Relaxed structures: Fm-3m HfN(100) on Pm-3m CuAu3(100)

8 cells of HfN(100) on 5 of CuAu3(100), with [010] along [012]; the film is strained by −1.0% and −1.0% in the plane and +0.5% along its normal. The learned potential PET-MAD placed the film on the substrate, for up to three pairs of terminations. DFT then relaxed up to 6 Å on each side of the interface, with the rest of the substrate held and the rest of the film rigid, and the same atoms of each slab alone.

The interface (45 Au, 15 Cu, 48 Hf and 48 N atoms), relaxed in r2SCAN+rVV10:
156
Lattice="3.9988 7.9975 0 -7.9975 3.9988 0 0 0 38.4" pbc="T T F"
Au 0.001 1.996 7.176
Au -5.997 3.995 7.175
Au -1.999 3.995 7.175
Au -3.998 5.995 7.176
Au 0.001 5.995 7.176
Au -5.997 7.994 7.175
Au -1.999 7.994 7.175
Au 2 7.994 7.175
Au -3.998 9.994 7.176
Au 0.001 9.994 7.176
Cu 0 0.001 9.115
Cu -3.999 4 9.115
Cu 0 4 9.115
Cu -3.999 7.999 9.115
Cu 0 7.999 9.115
Au -2 1.998 9.156
Au -5.998 5.996 9.156
Au -2 5.996 9.156
Au 1.999 5.996 9.156
Au -2 9.995 9.156
Au -3.998 1.999 11.145
Au 0.001 1.999 11.145
Au -5.998 3.998 11.145
Au -1.999 3.998 11.145
Au 2 3.998 11.145
Au -3.998 5.998 11.145
Au 0.001 5.998 11.145
Au -1.999 7.996 11.145
Au 2 7.997 11.145
Au -3.998 9.997 11.145
Cu -3.995 3.982 13.146
Cu 0.01 4.006 13.145
Au -6.006 5.997 13.147
Au -1.978 6.047 13.139
Au 1.954 6.013 13.146
Cu -3.991 8 13.139
Cu -0.011 0.005 13.154
Au -2.002 1.941 13.156
Cu 0.006 8.005 13.192
Au -1.945 9.992 13.152
Au -1.984 3.991 15.014
Au -4.01 10.003 15.022
Au -3.979 6.015 15.115
Au 0.016 1.983 15.188
Au -5.972 3.999 15.155
Au 1.991 3.996 15.159
Au 0.016 6.025 15.209
Au -1.974 7.997 15.221
Au 1.973 8.017 15.256
Au -0.005 9.973 15.261
Cu -7.952 4.027 17.02
Cu -4.001 4.025 17.033
Cu 0.071 3.971 17.061
Cu -4.008 7.973 17.052
Au -1.989 5.85 17.194
Au 2.117 5.99 17.241
Au -2.189 10.001 17.234
Au -1.982 2.188 17.271
Au -5.867 6.004 17.35
Cu -0.081 8.021 17.355
Hf -4.186 5.059 19.643
Hf -5.275 8.032 19.591
Hf -3.24 2.036 19.728
Hf -0.264 2.953 19.671
Hf -7.168 3.962 19.686
Hf -1.203 5.975 19.774
Hf 1.809 7.01 19.759
N -0.21 7.998 19.817
Hf -2.25 8.976 19.754
N -5.182 3.038 19.945
N 0.739 4.973 19.942
N -3.248 7.033 19.936
N -1.192 0.953 19.952
N -2.223 4.011 19.991
N -6.256 5.998 19.978
N -4.21 9.992 19.99
N -3.216 1.994 21.985
N -0.234 2.992 21.991
N -7.212 3.992 21.99
N -4.222 5.012 21.985
N -1.227 6.009 22.005
N 1.772 6.991 21.998
N -5.232 8.001 21.984
N -2.211 9.002 21.995
Hf -1.201 0.996 22.139
Hf -5.213 3.024 22.137
Hf -2.229 4.003 22.143
Hf 0.776 4.972 22.138
Hf -6.222 6.002 22.136
Hf -3.25 7.006 22.137
Hf -0.218 8.002 22.146
Hf -4.221 9.99 22.141
Hf -3.223 1.996 24.334
Hf -0.223 2.998 24.348
Hf -7.219 4 24.347
Hf -4.224 5.003 24.348
Hf -1.222 6.004 24.332
Hf 1.772 6.999 24.334
Hf -2.217 8.997 24.331
Hf -5.225 7.997 24.353
N -1.224 1.001 24.462
N -5.222 3 24.461
N -2.222 4 24.467
N 0.777 5.001 24.46
N -6.221 6 24.46
N -3.222 6.999 24.46
N -0.224 7.997 24.45
N -4.222 9.997 24.466
Hf -1.223 1.001 26.657
N -3.223 2 26.657
Hf -5.222 3 26.657
N -0.224 3 26.657
N -7.221 4 26.657
Hf -2.223 4 26.657
N -4.222 5 26.657
Hf 0.776 4.999 26.657
Hf -6.222 5.999 26.657
N -1.223 5.999 26.657
Hf -3.223 6.999 26.657
N 1.776 6.999 26.657
N -5.222 7.999 26.657
Hf -0.224 7.999 26.657
N -2.223 8.998 26.657
Hf -4.222 9.998 26.657
N -1.22 1 28.93
Hf -3.221 1.999 28.914
N -5.219 3 28.93
Hf -0.222 2.999 28.914
Hf -7.22 3.999 28.914
N -2.22 4 28.93
Hf -4.221 4.998 28.914
N 0.779 4.999 28.93
N -6.219 5.999 28.93
Hf -1.222 5.998 28.914
N -3.22 6.999 28.93
Hf 1.777 6.998 28.914
Hf -5.221 7.998 28.914
N -0.221 7.998 28.93
Hf -2.221 8.997 28.914
N -4.22 9.998 28.93
Hf -1.218 1.001 31.079
Hf -5.217 3.001 31.079
Hf -2.218 4 31.079
Hf 0.781 5 31.079
Hf -6.217 6 31.079
Hf -3.218 6.999 31.079
Hf -0.218 7.999 31.079
Hf -4.217 9.998 31.079
N -3.217 2.002 31.292
N -0.217 3.001 31.292
N -7.215 4.001 31.292
N -4.216 5 31.292
N -1.217 6 31.292
N 1.782 7 31.292
N -5.216 8 31.292
N -2.217 8.999 31.292

The strained slab of Fm-3m HfN(100) alone (48 Hf and 48 N atoms), relaxed in r2SCAN+rVV10:
96
Lattice="3.9988 7.9975 0 -7.9975 3.9988 0 0 0 25.6" pbc="T T F"
N -1.22 1.003 7.102
N -5.219 3.002 7.102
N -2.22 4.002 7.102
N 0.78 5.001 7.102
N -6.218 6.001 7.102
N -3.219 7.001 7.102
N -0.22 8 7.102
N -4.219 10 7.102
Hf -3.219 2.002 7.271
Hf -0.22 3.002 7.272
Hf -7.218 4.002 7.271
Hf -4.219 5.001 7.271
Hf -1.22 6.001 7.271
Hf 1.779 7.001 7.271
Hf -5.219 8.001 7.272
Hf -2.22 9 7.271
N -3.219 2.002 9.36
N -0.22 3.002 9.36
N -7.218 4.002 9.36
N -4.218 5.002 9.36
N -1.219 6.001 9.36
N 1.78 7.001 9.36
N -5.218 8.001 9.36
N -2.219 9 9.36
Hf -1.22 1.003 9.486
Hf -5.218 3.002 9.486
Hf -2.22 4.002 9.486
Hf 0.78 5.002 9.487
Hf -6.218 6.001 9.486
Hf -3.219 7.001 9.486
Hf -0.22 8.001 9.487
Hf -4.218 10 9.486
Hf -3.218 2.003 11.62
Hf -0.219 3.003 11.62
Hf -7.217 4.002 11.62
Hf -4.218 5.002 11.62
Hf -1.218 6.002 11.62
Hf 1.78 7.001 11.62
Hf -5.218 8.001 11.62
Hf -2.218 9.001 11.62
N -1.219 1.003 11.748
N -5.218 3.003 11.748
N -2.219 4.002 11.748
N 0.781 5.002 11.748
N -6.217 6.002 11.748
N -3.218 7.001 11.748
N -0.219 8.001 11.748
N -4.218 10 11.748
Hf -1.218 1.003 13.928
N -3.217 2.003 13.928
Hf -5.217 3.003 13.928
N -0.218 3.003 13.928
N -7.216 4.003 13.928
Hf -2.218 4.003 13.928
N -4.217 5.002 13.928
Hf 0.781 5.002 13.928
Hf -6.216 6.002 13.928
N -1.218 6.002 13.928
Hf -3.217 7.002 13.928
N 1.781 7.002 13.928
N -5.217 8.001 13.928
Hf -0.218 8.001 13.928
N -2.218 9.001 13.928
Hf -4.217 10.001 13.928
N -1.215 1.003 16.201
Hf -3.216 2.002 16.185
N -5.214 3.003 16.201
Hf -0.217 3.002 16.185
Hf -7.215 4.002 16.185
N -2.215 4.002 16.201
Hf -4.215 5.001 16.185
N 0.784 5.002 16.201
N -6.214 6.002 16.201
Hf -1.216 6.001 16.185
N -3.215 7.001 16.201
Hf 1.783 7.001 16.185
Hf -5.215 8 16.185
N -0.215 8.001 16.201
Hf -2.216 9 16.185
N -4.214 10 16.201
Hf -1.213 1.004 18.35
Hf -5.212 3.003 18.35
Hf -2.212 4.003 18.35
Hf 0.787 5.003 18.35
Hf -6.211 6.002 18.35
Hf -3.212 7.002 18.35
Hf -0.213 8.002 18.35
Hf -4.212 10.001 18.35
N -3.211 2.004 18.563
N -0.212 3.004 18.563
N -7.21 4.003 18.563
N -4.211 5.003 18.563
N -1.212 6.003 18.563
N 1.787 7.003 18.563
N -5.211 8.002 18.563
N -2.212 9.002 18.563

The interface (45 Au, 15 Cu, 48 Hf and 48 N atoms), relaxed in r2SCAN+rVV10:
156
Lattice="3.9988 7.9975 0 -7.9975 3.9988 0 0 0 38.4" pbc="T T F"
Au -1.997 1.996 7.068
Au -5.996 5.995 7.068
Au -1.997 5.995 7.068
Au 2.002 5.995 7.068
Au -1.997 9.993 7.068
Cu 0.001 0.002 7.297
Cu -3.998 4 7.297
Cu 0.001 4 7.297
Cu -3.998 7.999 7.297
Cu 0.001 7.999 7.297
Au -4 2 9.125
Au -0.002 2 9.125
Au -5.999 4 9.127
Au -2 4 9.127
Au 1.999 4 9.127
Au -4 5.999 9.125
Au -0.002 5.999 9.125
Au -2 7.998 9.127
Au 1.999 7.998 9.127
Au -4 9.997 9.125
Cu -0.005 0.002 11.126
Au -1.999 2 11.145
Cu -4.003 4.001 11.126
Cu -0.005 4.001 11.126
Au -5.998 5.999 11.145
Au -1.999 5.999 11.145
Au 2 5.999 11.145
Cu -4.003 7.999 11.126
Cu -0.005 7.999 11.126
Au -1.999 9.997 11.145
Au -3.999 2 13.147
Au 0.004 1.996 13.146
Au -6.003 3.995 13.146
Au 1.998 3.999 13.147
Au 2.002 8.003 13.146
Au -4.004 10.002 13.146
Au -1.996 4.003 13.151
Au -3.995 5.994 13.151
Au -0.004 6.004 13.151
Au -2.005 7.994 13.151
Cu 0 0.001 15.149
Cu -4.002 3.994 15.126
Cu 0.005 3.996 15.126
Cu -4.004 8.001 15.126
Cu 0.003 8.003 15.126
Au -1.986 2.006 15.151
Au -5.993 5.985 15.151
Au -2 5.999 15.181
Au 1.994 6.013 15.151
Au -2.014 9.992 15.151
Au -3.999 2 17.106
Au 2 3.999 17.107
Au 0.005 1.98 17.236
Au -6.017 3.995 17.236
Au -1.907 3.998 17.233
Au -3.999 5.907 17.233
Au 0.001 6.09 17.233
Au -2.091 7.999 17.233
Au 2.019 8.002 17.236
Au -4.003 10.017 17.236
Hf -1.997 5.997 19.554
Hf -7.995 3.998 19.663
Hf -0.998 3.003 19.81
Hf -4.992 4.998 19.81
Hf 0.997 6.996 19.81
Hf -2.996 8.992 19.81
Hf -3.997 1.998 19.864
Hf -5.996 7.996 19.864
N -2 1.017 20.046
N -3.013 4.002 20.048
N -0.002 4.981 20.049
N -6.978 6 20.046
N 2.983 5.995 20.046
N -3.992 7.013 20.048
N -0.981 7.992 20.048
N -1.995 10.977 20.046
N -3.997 1.998 22.096
N -0.999 2.998 22.085
N -7.995 3.998 22.059
N -4.997 4.999 22.085
N -1.997 5.997 22.085
N 1.002 6.996 22.085
N -5.996 7.996 22.096
N -2.996 8.997 22.085
Hf -6.004 3.003 22.23
Hf -2.99 4.013 22.228
Hf -0.013 5.005 22.228
Hf -7.001 5.989 22.23
Hf -3.982 6.99 22.228
Hf -1.005 7.982 22.228
Hf 2.01 8.991 22.23
Hf -4.991 10.004 22.23
Hf -3.996 1.998 24.428
Hf -0.996 2.997 24.43
Hf -7.995 3.998 24.441
Hf -4.997 4.997 24.43
Hf 1.004 6.997 24.43
Hf -5.995 7.996 24.428
Hf -2.997 8.997 24.43
Hf -1.997 5.997 24.454
N -1.997 1 24.552
N -2.996 3.999 24.551
N 0.002 4.998 24.551
N -6.993 5.998 24.552
N -3.995 6.997 24.551
N -0.997 7.995 24.551
N -4.997 9.995 24.552
N -1.996 10.994 24.552
Hf -1.997 0.999 26.747
N -3.996 1.998 26.747
Hf -5.996 2.998 26.747
N -0.997 2.998 26.747
N -7.995 3.998 26.747
Hf -2.996 3.998 26.747
N -4.996 4.997 26.747
Hf 0.003 4.997 26.747
Hf -6.995 5.997 26.747
N -1.997 5.997 26.747
Hf -3.996 6.997 26.747
N 1.002 6.997 26.747
N -5.996 7.996 26.747
Hf -0.997 7.996 26.747
N -2.996 8.996 26.747
Hf -4.996 9.996 26.747
N -1.994 0.998 29.021
Hf -3.995 1.997 29.005
N -5.993 2.998 29.021
Hf -0.996 2.997 29.005
Hf -7.993 3.997 29.005
N -2.994 3.997 29.021
Hf -4.994 4.996 29.005
N 0.006 4.997 29.021
N -6.992 5.997 29.021
Hf -1.995 5.996 29.005
N -3.993 6.996 29.021
Hf 1.004 6.996 29.005
Hf -5.994 7.995 29.005
N -0.994 7.996 29.021
Hf -2.995 8.995 29.005
N -4.993 9.995 29.021
Hf -1.992 0.999 31.169
Hf -5.99 2.998 31.169
Hf -2.991 3.998 31.169
Hf 0.008 4.998 31.169
Hf -6.99 5.997 31.169
Hf -3.991 6.997 31.169
Hf -0.992 7.997 31.169
Hf -4.991 9.996 31.169
N -3.99 1.999 31.383
N -0.991 2.999 31.383
N -7.989 3.999 31.383
N -4.99 4.998 31.383
N -1.991 5.998 31.383
N 1.008 6.998 31.383
N -5.989 7.997 31.383
N -2.99 8.997 31.383
